Relaxed structures from a DFT study of the reaction As (second layer) + Si (top layer) → As (top layer) + Si (second layer) (direct exchange between the top two layers; the two bonded atoms swap places directly, with no adatom or vacancy to help) on clean Si(001)-2×1

They can include metastable forms and reference structures, such as a clean host or a free molecule. Learned potentials proposed many of the starting structures, and made any amorphous part.

A slab (AsH32Si111, net moment 1 μB), relaxed in r2SCAN+rVV10 with the first 64 atoms held:
144
Lattice="15.3748 0 0 0 15.3748 0 0 0 22.5" pbc="T T F"
H 1.922 0.789 6
H 5.766 0.789 6
H 9.609 0.789 6
H 13.453 0.789 6
H 1.922 3.055 6
H 5.766 3.055 6
H 9.609 3.055 6
H 13.453 3.055 6
H 1.922 4.633 6
H 5.766 4.633 6
H 9.609 4.633 6
H 13.453 4.633 6
H 1.922 6.899 6
H 5.766 6.899 6
H 9.609 6.899 6
H 13.453 6.899 6
H 1.922 8.476 6
H 5.766 8.476 6
H 9.609 8.476 6
H 13.453 8.476 6
H 1.922 10.742 6
H 5.766 10.742 6
H 9.609 10.742 6
H 13.453 10.742 6
H 1.922 12.32 6
H 5.766 12.32 6
H 9.609 12.32 6
H 13.453 12.32 6
H 1.922 14.586 6
H 5.766 14.586 6
H 9.609 14.586 6
H 13.453 14.586 6
Si 1.922 1.922 6.968
Si 5.766 1.922 6.968
Si 9.609 1.922 6.968
Si 13.453 1.922 6.968
Si 1.922 5.766 6.968
Si 5.766 5.766 6.968
Si 9.609 5.766 6.968
Si 13.453 5.766 6.968
Si 1.922 9.609 6.968
Si 5.766 9.609 6.968
Si 9.609 9.609 6.968
Si 13.453 9.609 6.968
Si 1.922 13.453 6.968
Si 5.766 13.453 6.968
Si 9.609 13.453 6.968
Si 13.453 13.453 6.968
Si 0 1.922 8.327
Si 3.844 1.922 8.327
Si 7.687 1.922 8.327
Si 11.531 1.922 8.327
Si 0 5.766 8.327
Si 3.844 5.766 8.327
Si 7.687 5.766 8.327
Si 11.531 5.766 8.327
Si 0 9.609 8.327
Si 3.844 9.609 8.327
Si 7.687 9.609 8.327
Si 11.531 9.609 8.327
Si 0 13.453 8.327
Si 3.844 13.453 8.327
Si 7.687 13.453 8.327
Si 11.531 13.453 8.327
Si 3.906 0 9.681
Si 7.671 0 9.685
Si 11.593 0 9.683
Si 15.355 0 9.688
Si 3.866 3.845 9.688
Si 7.629 3.844 9.686
Si 11.546 3.842 9.686
Si 15.313 3.843 9.681
Si 3.906 7.687 9.68
Si 7.663 7.687 9.679
Si 11.594 7.687 9.675
Si 15.361 7.687 9.686
Si 3.866 11.53 9.688
Si 7.629 11.531 9.686
Si 11.546 11.533 9.685
Si 15.313 11.532 9.681
Si 1.952 0 10.94
Si 9.639 0 10.943
Si 1.893 3.844 10.939
Si 1.955 7.687 10.942
Si 9.637 7.688 10.922
Si 1.893 11.531 10.939
Si 9.583 3.842 10.951
Si 9.583 11.533 10.951
Si 5.792 0 11.14
Si 13.477 0 11.147
Si 13.425 3.837 11.138
Si 5.744 3.851 11.149
Si 5.787 7.688 11.14
Si 13.477 7.688 11.135
Si 5.744 11.524 11.149
Si 13.425 11.538 11.138
Si 9.583 5.779 12.248
Si 9.583 9.597 12.248
Si 1.919 1.922 12.267
Si 9.605 1.917 12.276
Si 1.924 5.764 12.268
Si 1.924 9.611 12.268
Si 1.92 13.452 12.266
Si 9.605 13.457 12.275
Si 5.761 1.921 12.548
Si 13.465 5.765 12.537
Si 13.465 9.611 12.537
Si 5.762 13.454 12.548
Si 13.446 1.922 12.559
Si 5.777 5.776 12.561
Si 5.777 9.599 12.561
Si 13.446 13.453 12.559
Si 3.735 1.817 13.802
Si 11.416 1.802 13.818
Si 0.105 2.029 13.804
Si 7.783 2.028 13.807
Si 0.109 5.654 13.804
Si 7.829 5.75 13.78
Si 11.418 5.794 13.757
Si 3.741 5.875 13.804
Si 3.741 9.502 13.804
Si 7.829 9.624 13.781
Si 11.418 9.582 13.757
Si 0.109 9.719 13.804
Si 0.105 13.345 13.803
Si 7.784 13.345 13.806
Si 3.734 13.56 13.802
Si 11.416 13.573 13.817
Si 0.993 0 14.535
Si 2.853 3.847 14.537
Si 10.49 3.81 14.538
Si 0.987 7.687 14.537
Si 2.853 11.53 14.537
Si 10.489 11.566 14.539
Si 8.668 0 14.556
Si 10.645 7.688 14.913
Si 8.276 3.887 15.207
As 8.239 7.687 15.184
Si 8.276 11.487 15.208
Si 3.215 0.001 15.26
Si 10.894 0 15.28
Si 0.628 3.841 15.266
Si 3.208 7.688 15.259
Si 0.628 11.533 15.265

A slab (AsH32Si111, net moment 1 μB), relaxed in r2SCAN+rVV10 with the first 64 atoms held:
144
Lattice="15.3748 0 0 0 15.3748 0 0 0 22.5" pbc="T T F"
H 1.922 0.789 6
H 5.766 0.789 6
H 9.609 0.789 6
H 13.453 0.789 6
H 1.922 3.055 6
H 5.766 3.055 6
H 9.609 3.055 6
H 13.453 3.055 6
H 1.922 4.633 6
H 5.766 4.633 6
H 9.609 4.633 6
H 13.453 4.633 6
H 1.922 6.899 6
H 5.766 6.899 6
H 9.609 6.899 6
H 13.453 6.899 6
H 1.922 8.476 6
H 5.766 8.476 6
H 9.609 8.476 6
H 13.453 8.476 6
H 1.922 10.742 6
H 5.766 10.742 6
H 9.609 10.742 6
H 13.453 10.742 6
H 1.922 12.32 6
H 5.766 12.32 6
H 9.609 12.32 6
H 13.453 12.32 6
H 1.922 14.586 6
H 5.766 14.586 6
H 9.609 14.586 6
H 13.453 14.586 6
Si 1.922 1.922 6.968
Si 5.766 1.922 6.968
Si 9.609 1.922 6.968
Si 13.453 1.922 6.968
Si 1.922 5.766 6.968
Si 5.766 5.766 6.968
Si 9.609 5.766 6.968
Si 13.453 5.766 6.968
Si 1.922 9.609 6.968
Si 5.766 9.609 6.968
Si 9.609 9.609 6.968
Si 13.453 9.609 6.968
Si 1.922 13.453 6.968
Si 5.766 13.453 6.968
Si 9.609 13.453 6.968
Si 13.453 13.453 6.968
Si 0 1.922 8.327
Si 3.844 1.922 8.327
Si 7.687 1.922 8.327
Si 11.531 1.922 8.327
Si 0 5.766 8.327
Si 3.844 5.766 8.327
Si 7.687 5.766 8.327
Si 11.531 5.766 8.327
Si 0 9.609 8.327
Si 3.844 9.609 8.327
Si 7.687 9.609 8.327
Si 11.531 9.609 8.327
Si 0 13.453 8.327
Si 3.844 13.453 8.327
Si 7.687 13.453 8.327
Si 11.531 13.453 8.327
Si 3.906 0 9.683
Si 7.67 -0.001 9.685
Si 11.588 0 9.687
Si 15.355 0 9.686
Si 3.859 3.844 9.683
Si 7.631 3.844 9.68
Si 11.562 3.844 9.675
Si 15.313 3.844 9.682
Si 3.906 7.688 9.682
Si 7.67 7.689 9.685
Si 11.588 7.687 9.688
Si 15.355 7.687 9.686
Si 3.86 11.531 9.687
Si 7.624 11.531 9.682
Si 11.545 11.531 9.685
Si 15.31 11.531 9.681
Si 1.952 0 10.94
Si 1.892 3.843 10.942
Si 9.597 3.843 10.923
Si 1.952 7.687 10.94
Si 1.889 11.531 10.939
Si 9.577 11.531 10.942
Si 9.631 7.693 10.952
Si 9.631 15.369 10.951
Si 13.477 0.001 11.145
Si 5.74 3.843 11.133
Si 13.429 3.843 11.143
Si 5.795 7.689 11.142
Si 13.477 7.686 11.145
Si 5.738 11.531 11.144
Si 13.424 11.531 11.139
Si 5.795 15.372 11.142
Si 9.642 1.931 12.246
Si 9.642 5.755 12.246
Si 1.925 1.921 12.268
Si 1.925 5.766 12.268
Si 1.922 9.609 12.267
Si 9.602 9.615 12.276
Si 9.602 13.447 12.275
Si 1.922 13.453 12.266
Si 5.761 1.926 12.544
Si 5.76 5.76 12.544
Si 13.454 9.611 12.549
Si 13.454 13.451 12.549
Si 13.451 1.924 12.553
Si 13.451 5.763 12.554
Si 5.767 9.61 12.556
Si 5.767 13.452 12.557
Si 7.822 1.997 13.741
Si 7.822 5.689 13.74
Si 3.738 1.815 13.807
Si 11.41 1.842 13.786
Si 0.107 2.029 13.802
Si 0.107 5.657 13.802
Si 11.41 5.845 13.786
Si 3.738 5.874 13.808
Si 3.735 9.504 13.805
Si 11.426 9.516 13.799
Si 0.106 9.716 13.802
Si 7.792 9.72 13.817
Si 0.106 13.343 13.802
Si 7.793 13.341 13.817
Si 11.425 13.548 13.799
Si 3.735 13.56 13.804
Si 0.99 -0.001 14.535
Si 2.853 3.845 14.54
Si 0.99 7.686 14.536
Si 8.703 7.702 14.538
Si 2.849 11.532 14.541
Si 10.531 11.532 14.539
Si 8.705 15.359 14.539
Si 10.764 3.844 14.811
Si 10.919 0.006 15.22
As 8.362 3.843 15.208
Si 10.917 7.682 15.218
Si 3.213 -0.001 15.264
Si 0.629 3.843 15.262
Si 3.214 7.69 15.265
Si 0.625 11.53 15.263
Si 8.31 11.53 15.281

A slab (AsH32Si111, net moment 1 μB), relaxed in r2SCAN+rVV10 with the first 64 atoms held:
144
Lattice="15.3748 0 0 0 15.3748 0 0 0 22.5" pbc="T T F"
H 1.922 0.789 6
H 5.766 0.789 6
H 9.609 0.789 6
H 13.453 0.789 6
H 1.922 3.055 6
H 5.766 3.055 6
H 9.609 3.055 6
H 13.453 3.055 6
H 1.922 4.633 6
H 5.766 4.633 6
H 9.609 4.633 6
H 13.453 4.633 6
H 1.922 6.899 6
H 5.766 6.899 6
H 9.609 6.899 6
H 13.453 6.899 6
H 1.922 8.476 6
H 5.766 8.476 6
H 9.609 8.476 6
H 13.453 8.476 6
H 1.922 10.742 6
H 5.766 10.742 6
H 9.609 10.742 6
H 13.453 10.742 6
H 1.922 12.32 6
H 5.766 12.32 6
H 9.609 12.32 6
H 13.453 12.32 6
H 1.922 14.586 6
H 5.766 14.586 6
H 9.609 14.586 6
H 13.453 14.586 6
Si 1.922 1.922 6.968
Si 5.766 1.922 6.968
Si 9.609 1.922 6.968
Si 13.453 1.922 6.968
Si 1.922 5.766 6.968
Si 5.766 5.766 6.968
Si 9.609 5.766 6.968
Si 13.453 5.766 6.968
Si 1.922 9.609 6.968
Si 5.766 9.609 6.968
Si 9.609 9.609 6.968
Si 13.453 9.609 6.968
Si 1.922 13.453 6.968
Si 5.766 13.453 6.968
Si 9.609 13.453 6.968
Si 13.453 13.453 6.968
Si 0 1.922 8.327
Si 3.844 1.922 8.327
Si 7.687 1.922 8.327
Si 11.531 1.922 8.327
Si 0 5.766 8.327
Si 3.844 5.766 8.327
Si 7.687 5.766 8.327
Si 11.531 5.766 8.327
Si 0 9.609 8.327
Si 3.844 9.609 8.327
Si 7.687 9.609 8.327
Si 11.531 9.609 8.327
Si 0 13.453 8.327
Si 3.844 13.453 8.327
Si 7.687 13.453 8.327
Si 11.531 13.453 8.327
Si 11.588 -0.001 9.684
Si 15.353 0 9.687
Si 3.869 3.845 9.69
Si 7.642 3.846 9.692
Si 11.55 3.843 9.688
Si 15.313 3.843 9.683
Si 3.901 7.689 9.677
Si 7.663 7.688 9.677
Si 11.59 7.686 9.677
Si 15.358 7.687 9.685
Si 3.867 11.53 9.689
Si 7.628 11.531 9.685
Si 11.546 11.533 9.685
Si 15.315 11.532 9.68
Si 3.901 15.373 9.678
Si 7.667 15.372 9.68
Si 1.949 0 10.939
Si 1.895 3.844 10.94
Si 1.952 7.688 10.942
Si 9.631 7.684 10.925
Si 1.894 11.531 10.94
Si 9.63 15.372 10.941
Si 9.596 3.848 10.967
Si 9.582 11.533 10.95
Si 13.475 0.001 11.145
Si 13.428 3.839 11.145
Si 5.753 3.851 11.148
Si 5.782 7.695 11.131
Si 13.476 7.687 11.136
Si 13.427 11.539 11.134
Si 5.787 15.366 11.13
Si 5.746 11.524 11.152
Si 9.582 9.596 12.242
Si 1.919 1.921 12.267
Si 9.636 1.914 12.27
Si 1.925 5.765 12.267
Si 9.614 5.782 12.269
Si 1.925 9.61 12.269
Si 1.92 13.453 12.266
Si 9.606 13.456 12.279
Si 5.746 1.911 12.532
Si 13.465 5.77 12.546
Si 13.468 9.613 12.531
Si 13.446 1.917 12.562
Si 5.763 5.786 12.55
Si 5.779 9.599 12.563
Si 5.763 13.453 12.552
Si 13.449 13.452 12.555
Si 11.42 9.591 13.744
Si 3.732 1.81 13.802
Si 11.413 1.815 13.808
Si 7.777 1.937 13.764
Si 0.105 2.028 13.803
Si 0.112 5.656 13.804
Si 7.814 5.846 13.761
Si 11.427 5.789 13.781
Si 3.738 5.88 13.806
Si 3.742 9.501 13.805
Si 7.835 9.629 13.78
Si 0.109 9.72 13.804
Si 0.106 13.345 13.803
Si 7.784 13.328 13.817
Si 3.734 13.561 13.802
Si 11.423 13.567 13.818
Si 0.991 0 14.537
Si 2.859 3.846 14.534
Si 0.988 7.688 14.538
Si 2.854 11.53 14.537
Si 10.487 11.565 14.534
Si 8.719 15.328 14.56
Si 10.765 3.819 14.825
Si 8.464 3.879 14.869
Si 10.685 7.703 14.923
As 8.263 7.718 15.208
Si 8.275 11.478 15.223
Si 10.936 0.001 15.275
Si 0.636 3.841 15.261
Si 3.21 7.691 15.265
Si 0.629 11.533 15.264
Si 3.214 15.373 15.265
